Relaxed surfaces of TaSb3Zn8Ga4N16 (P1)

Miller indices refer to the conventional cell with roughly a = 13.1 Å, b = 5.6 Å, c = 5.3 Å, alpha = 90.0°, beta = 90.0°, gamma = 90.0°. A slab's termination, or an adsorbate's site, needn't be the most stable one. Unless it was free, the lattice is the bulk crystal's, which may come from another functional.

A (010) slab (8 Ga, 32 N, 6 Sb, 2 Ta and 16 Zn atoms), relaxed in r2SCAN with the first 32 atoms held:
64
Lattice="5.3314 0 0 -0.0055 13.1511 0 0 0 24.4476" pbc="T T F"
Ta 0.001 0.004 10.35
N 3.281 3.235 10.338
Sb 5.32 6.575 10.345
N 3.282 9.822 10.335
N 3.388 0.075 10.4
Zn 5.326 3.281 10.363
N 3.323 6.635 10.387
Zn -0.002 9.885 10.36
N 0.713 1.585 11.228
N 0.713 8.198 11.24
Ga 2.659 1.648 11.282
Zn 2.66 4.935 11.3
N 0.616 4.959 11.339
Ga 2.66 8.23 11.274
Zn 2.658 11.526 11.294
N 0.602 11.577 11.329
N 3.286 1.668 13.116
Zn -0.003 8.223 13.149
N 3.285 8.253 13.109
Zn 0.004 1.622 13.152
N 3.378 4.903 13.208
Ga 5.324 4.928 13.174
Ga 0 11.514 13.169
N 3.379 11.486 13.201
Zn 2.66 0 14.106
N 0.655 3.333 14.063
Sb 2.653 3.283 14.106
N 0.614 6.519 14.114
Zn 2.656 6.582 14.089
N 0.657 9.919 14.064
Sb 2.654 9.866 14.101
N 0.603 13.082 14.156
N 3.303 1.627 7.425
N 3.301 8.203 7.429
N 3.4 4.893 7.579
N 3.395 11.468 7.561
Zn 5.184 1.605 7.735
Zn 5.184 8.197 7.712
Ga 5.213 4.891 7.803
Ga 5.208 11.479 7.811
Zn 2.667 -0.001 8.297
N 0.707 3.296 8.338
Zn 2.682 6.579 8.326
N 0.705 9.876 8.331
Sb 2.715 3.221 8.371
N 0.651 6.505 8.428
Sb 2.713 9.802 8.366
N 0.634 13.074 8.46
N 3.319 3.225 16.022
N 3.311 9.81 16.023
N 3.375 0.031 16.137
Zn 0.021 3.287 16.136
Sb 0.046 6.521 16.079
N 3.369 6.6 16.117
Zn 0.014 9.884 16.111
Ta 0.019 13.133 16.067
Ga 2.545 1.618 16.671
Zn 2.518 4.915 16.735
Ga 2.543 8.196 16.651
Zn 2.509 11.511 16.708
N 0.741 1.584 16.87
N 0.729 8.198 16.869
N 0.626 11.566 16.902
N 0.634 4.922 17.021

A (210) slab (12 Ga, 48 N, 9 Sb, 3 Ta and 24 Zn atoms), relaxed in r2SCAN with the first 32 atoms held:
96
Lattice="5.3314 0 0 -0.012 17.3575 0 0 0 27.1011" pbc="T T F"
Zn 2.656 8.051 11.738
N 0.614 8.02 11.797
N 0.6 16.716 11.837
Zn 2.652 16.736 11.754
Ga 5.324 6.2 12.122
Ga -0.003 14.884 12.111
N 3.378 6.203 12.164
N 3.376 14.883 12.154
N 0.713 2.397 12.827
Ga 2.659 2.48 12.827
N 0.71 11.111 12.811
Ga 2.656 11.158 12.817
Ta 0.001 0.626 13.191
N 3.388 0.712 13.183
Sb 5.317 9.297 13.191
N 3.319 9.371 13.184
N 0.655 5.57 13.836
N 0.653 14.258 13.83
Sb 2.653 5.561 13.901
Sb 2.651 14.243 13.893
N 3.286 3.691 14.203
Zn -0.006 12.376 14.242
N 3.281 12.372 14.192
Zn 0.004 3.679 14.261
Zn 2.663 0.006 14.969
N 0.608 0.067 14.962
N 0.613 8.72 14.998
Zn 2.657 8.677 14.984
Zn -0.008 15.511 15.332
N 3.278 6.761 15.363
Zn 5.322 6.812 15.353
N 3.275 15.446 15.354
N 0.633 4.328 7.486
N 0.65 13.028 7.558
Zn 2.545 4.26 7.693
Zn 2.557 12.959 7.726
N 3.395 11.205 7.843
N 3.39 2.515 7.853
Ga 5.214 2.725 8.07
Ga 5.221 11.414 8.061
N 0.723 7.454 8.508
N 0.713 16.085 8.556
Sb 0.019 5.654 8.836
N 3.349 5.691 8.802
Ga 2.531 7.372 8.829
Ta 0.003 14.338 8.833
N 3.368 14.402 8.807
Ga 2.516 16.056 8.852
N 0.666 1.838 9.528
N 0.673 10.521 9.514
Sb 2.658 1.862 9.578
Sb 2.665 10.541 9.566
N 3.323 0.014 9.898
N 3.322 8.689 9.877
Zn 0.013 8.659 9.962
Zn 0.003 17.327 9.987
N 0.577 13.743 10.619
N 0.601 5.034 10.666
Zn 2.647 4.963 10.754
Zn 2.63 13.643 10.755
N 3.277 3.058 11.042
N 3.277 11.74 11.033
Zn 5.322 3.143 11.126
Zn -0.006 11.842 11.099
N 0.602 11.748 16.049
Zn 2.648 3.049 16.083
N 0.595 3.066 16.079
Zn 2.646 11.727 16.065
N 3.37 1.201 16.427
Ga 5.321 1.258 16.409
N 3.365 9.885 16.429
Ga 5.309 9.942 16.409
N 0.738 6.125 17.09
N 0.721 14.805 17.07
Ga 2.66 6.183 17.175
Ga 2.655 14.857 17.161
Ta 5.322 4.349 17.484
N 3.361 4.408 17.479
Sb -0.008 13.001 17.535
N 3.323 13.075 17.465
N 0.682 0.594 18.13
N 0.678 9.286 18.129
Zn 5.223 7.491 18.218
Zn 5.211 16.167 18.213
Sb 2.69 0.55 18.258
Sb 2.689 9.236 18.261
N 3.323 7.388 18.466
N 3.31 16.058 18.455
Zn 2.525 3.466 19.062
N 0.625 3.717 19.128
Zn 2.531 12.15 19.099
N 0.642 12.431 19.282
Zn 5.169 1.982 19.383
Zn 5.185 10.667 19.415
N 3.287 1.786 19.65
N 3.301 10.463 19.654

A (2-10) slab (12 Ga, 48 N, 9 Sb, 3 Ta and 24 Zn atoms), relaxed in r2SCAN with the first 32 atoms held:
96
Lattice="5.3314 0 0 0.0009 17.3439 0 0 0 27.1248" pbc="T T F"
N 0.614 1.861 11.741
Zn 2.656 1.924 11.763
N 0.607 10.495 11.765
Zn 2.658 10.581 11.771
N 3.285 3.83 12.111
Zn 5.328 3.782 12.121
Zn 0.001 12.432 12.107
N 3.284 12.491 12.11
N 0.602 7.511 12.931
Zn 2.658 7.495 12.871
N 0.614 16.144 12.91
Zn 2.658 16.151 12.866
Sb 5.317 0.673 13.212
Ta 5.327 9.345 13.219
N 3.319 0.691 13.283
N 3.382 9.366 13.303
Sb 2.654 4.405 13.916
N 0.657 4.469 13.921
N 0.653 13.134 13.913
Sb 2.651 13.068 13.914
N 3.379 6.22 14.29
Ga 0 6.262 14.284
N 3.375 14.881 14.29
Ga 5.321 14.923 14.281
N 0.71 1.319 14.949
N 0.707 9.969 14.916
Ga 2.656 1.32 14.996
Ga 2.653 9.982 14.998
N 3.278 3.139 15.323
N 3.276 11.801 15.319
Zn 5.326 3.171 15.384
Zn 5.32 11.819 15.367
N 0.642 5.553 7.45
N 0.649 14.19 7.575
Zn 2.525 5.764 7.691
Zn 2.527 14.426 7.713
N 3.32 7.524 7.817
N 3.31 16.196 7.812
Zn 5.209 7.243 8.003
Zn 5.196 15.897 8.006
N 0.657 2.49 8.656
N 0.663 11.21 8.692
Zn 2.557 2.603 8.893
Sb 0.028 4.34 8.853
Zn 2.56 11.295 8.902
Ta 0.008 13.004 8.9
N 3.349 4.391 8.988
N 3.367 13.075 9.009
Sb 2.67 8.105 9.561
N 0.67 8.166 9.633
N 0.665 16.84 9.631
Sb 2.663 16.77 9.56
Ga 5.327 1.276 9.934
Ga 0.013 9.954 9.931
N 3.394 1.229 10.024
N 3.402 9.908 10.023
N 0.704 4.995 10.683
Ga 2.648 5.057 10.704
N 0.699 13.652 10.669
Ga 2.634 13.724 10.71
Zn 5.314 15.496 11.034
Zn 5.323 6.842 11.051
N 3.273 6.863 11.064
N 3.269 15.528 11.06
Zn 2.645 6.932 15.997
Zn 2.655 15.607 15.999
N 0.594 6.795 16.1
N 0.611 15.507 16.067
Zn 5.313 8.724 16.331
Zn 5.314 0.072 16.356
N 3.267 0.151 16.45
N 3.263 8.815 16.45
Zn 2.669 12.446 17.145
N 0.65 3.815 17.245
Zn 2.674 3.787 17.153
N 0.647 12.468 17.223
Ta 5.325 5.636 17.543
Sb 5.321 14.321 17.537
N 3.379 5.649 17.624
N 3.329 14.306 17.595
N 0.684 0.794 18.313
Sb 2.685 0.77 18.279
Ga 5.201 2.476 18.264
Sb 2.674 9.447 18.274
N 0.674 9.472 18.292
Ga 5.186 11.152 18.267
N 3.393 2.571 18.598
N 3.38 11.245 18.601
Ga 2.535 6.53 19.044
Ga 2.545 15.189 19.055
N 0.711 6.32 19.194
N 0.722 14.971 19.263
Zn 5.186 8.047 19.394
Zn 5.208 16.715 19.427
N 3.278 8.132 19.638
N 3.297 16.792 19.635

A (1-10) slab (8 Ga, 32 N, 6 Sb, 2 Ta and 16 Zn atoms), relaxed in r2SCAN with the first 28 atoms held:
64
Lattice="5.3314 0 0 -0.0023 14.3128 0 0 0 26.2096" pbc="T T F"
N 0.713 6.801 10.911
Ga 2.66 6.816 10.955
N 3.378 2.996 11.416
Ga 5.324 3.032 11.395
N 0.655 1.216 11.58
Sb 2.653 1.153 11.601
Ta 5.327 11.706 12.054
N 3.382 11.751 12.127
Zn 2.658 9.837 12.277
N 0.602 9.87 12.329
N 3.285 6.112 12.65
Zn 5.328 6.069 12.675
N 0.614 4.122 12.887
Zn 2.656 4.189 12.889
N 3.278 0.365 13.321
Zn 5.322 0.397 13.361
N 0.707 12.81 13.485
Ga 2.653 12.847 13.56
N 3.379 9.045 14.013
Ga 0 9.084 13.994
Sb 2.654 7.202 14.199
N 0.657 7.265 14.186
Sb 5.317 3.43 14.647
N 3.319 3.469 14.71
Zn 2.657 1.547 14.876
N 0.613 1.553 14.921
Zn -0.002 12.084 15.267
N 3.281 12.141 15.252
N 3.305 8.327 7.435
N 0.637 6.324 7.68
Zn 5.186 8.092 7.68
Zn 2.515 6.62 7.866
N 3.38 11.295 8.837
Sb 2.687 9.448 8.907
N 0.68 9.509 8.908
Ga 5.194 11.177 9.058
Sb 0.024 5.601 9.388
N 3.347 5.679 9.503
N 0.637 3.772 9.779
Zn 2.54 3.952 9.917
N 3.268 0.098 10.083
Zn 2.631 12.57 10.133
N 0.607 12.401 10.298
Zn 5.151 14.245 10.319
N 3.258 8.662 10.724
Zn 5.306 8.65 10.761
Zn 2.616 10.236 15.444
N 0.575 10.144 15.549
Ga 2.509 4.672 15.891
N 3.293 6.388 15.958
Zn 5.329 6.425 16.04
N 0.691 4.543 16.114
Ga 5.183 0.624 16.335
N 3.374 0.801 16.611
Sb 2.687 13.289 16.825
N 0.682 13.342 16.855
Zn 2.499 7.683 17.251
Ta 0.004 9.398 17.313
N 3.361 9.425 17.395
N 0.614 7.635 17.451
Zn 5.216 12.26 18.334
Ga 2.544 10.73 18.467
N 3.306 12.435 18.501
N 0.737 10.571 18.692

A (110) slab (8 Ga, 32 N, 6 Sb, 2 Ta and 16 Zn atoms), relaxed in r2SCAN with the first 28 atoms held:
64
Lattice="5.3314 0 0 -0.0088 14.3211 0 0 0 26.167" pbc="T T F"
N 0.616 5.323 10.948
Zn 2.66 5.286 10.922
Zn -0.003 9.037 11.321
N 3.285 9.049 11.273
Sb 2.654 10.923 11.547
N 0.657 10.957 11.492
Ta 0.001 0.381 11.998
N 3.388 0.466 12.016
N 0.713 2.18 12.18
Ga 2.659 2.259 12.205
Ga 5.324 6.02 12.647
N 3.378 6.01 12.688
Zn 2.656 7.901 12.834
N 0.614 7.853 12.881
N 3.278 11.634 13.301
Zn -0.005 11.702 13.3
N 0.599 13.639 13.52
Zn 2.655 13.579 13.508
Zn 0.004 2.974 13.932
N 3.286 3.003 13.881
N 0.655 4.906 14.093
Sb 2.653 4.877 14.153
N 3.319 8.727 14.609
Sb 5.317 8.655 14.593
N 0.71 10.5 14.774
Ga 2.656 10.543 14.793
Ga -0.003 14.309 15.236
N 3.376 14.295 15.277
N 3.395 3.76 7.499
N 0.638 5.603 7.702
Ga 5.21 3.9 7.754
Zn 2.547 5.446 7.873
N 3.291 0.689 8.648
N 0.686 2.591 8.833
Sb 2.69 2.519 8.893
Zn 5.172 0.813 8.953
N 3.348 6.533 9.341
Sb 0.02 6.469 9.374
N 0.707 8.294 9.583
Ga 2.518 8.13 9.855
N 3.358 12.019 10.071
Zn 2.643 13.888 10.12
Ga 5.173 12.171 10.321
N 0.615 13.878 10.278
N 3.252 3.35 10.675
Zn 5.297 3.407 10.761
Zn 2.631 1.813 15.442
N 0.588 1.826 15.502
N 3.301 5.613 15.916
Zn 2.491 7.456 15.884
Zn 0.004 5.741 16.026
N 0.603 7.598 16.109
Zn 5.203 11.451 16.275
N 3.299 11.271 16.418
N 0.679 13.174 16.699
Sb 2.687 13.101 16.805
Ta 0.009 2.666 17.236
Ga 2.538 4.371 17.156
N 3.362 2.711 17.287
N 0.732 4.455 17.338
Zn 5.169 14.148 18.297
Zn 2.52 1.297 18.47
N 3.291 13.849 18.508
N 0.636 1.551 18.609
